Relaxed crystal structures

Hf3Co8Ni4 (Fm-3m), relaxed in r2SCAN:
{"group": "Fm-3m", "cell": {"a": 11.471}, "sites": [["Hf", "24e", 0.2206, 0, 0], ["Co", "32f", 0.3779, 0.3779, 0.3779], ["Co", "32f", 0.1759, 0.1759, 0.1759], ["Ni", "24d", 0, 0.25, 0.25], ["Ni", "4a", 0, 0, 0], ["Ni", "4b", 0.5, 0.5, 0.5]]}

Sc3Co7Ni5 (Fm-3m), relaxed in r2SCAN:
{"group": "Fm-3m", "cell": {"a": 11.505}, "sites": [["Sc", "24e", 0.2202, 0, 0], ["Ni", "32f", 0.3803, 0.3803, 0.3803], ["Co", "32f", 0.1762, 0.1762, 0.1762], ["Co", "24d", 0, 0.25, 0.25], ["Ni", "4a", 0, 0, 0], ["Ni", "4b", 0.5, 0.5, 0.5]]}

Sc15Co16Ni17 (F-43m), relaxed in r2SCAN:
{"group": "F-43m", "cell": {"a": 13.715}, "sites": [["Ni", "4a", 0, 0, 0], ["Sc", "4b", 0.5, 0.5, 0.5], ["Sc", "24g", 0.0062, 0.25, 0.25], ["Sc", "16e", 0.1162, 0.1162, 0.1162], ["Sc", "16e", 0.624, 0.624, 0.624], ["Co", "48h", 0.0615, 0.0615, 0.8133], ["Co", "16e", 0.8137, 0.8137, 0.8137], ["Ni", "48h", 0.4375, 0.4375, 0.3124], ["Ni", "16e", 0.3121, 0.3121, 0.3121]]}

Lu15Co16Ni17 (R-3m), relaxed in r2SCAN:
{"group": "R-3m", "cell": {"a": 4.939, "c": 97.736}, "sites": [["Lu", "3a", 0, 0, 0], ["Lu", "6c", 0, 0, 0.0345], ["Lu", "6c", 0, 0, 0.287], ["Lu", "6c", 0, 0, 0.255], ["Lu", "6c", 0, 0, 0.4227], ["Lu", "6c", 0, 0, 0.4536], ["Lu", "6c", 0, 0, 0.1305], ["Lu", "6c", 0, 0, 0.1615], ["Co", "6c", 0, 0, 0.3325], ["Co", "6c", 0, 0, 0.374], ["Ni", "6c", 0, 0, 0.0834], ["Ni", "6c", 0, 0, 0.2082], ["Ni", "3b", 0, 0, 0.5], ["Co", "18h", 0.4963, 0.5037, 0.0199], ["Co", "18h", 0.4991, 0.5009, 0.2712], ["Ni", "18h", 0.5005, 0.4995, 0.4378], ["Ni", "18h", 0.5, 0.5, 0.1459]]}
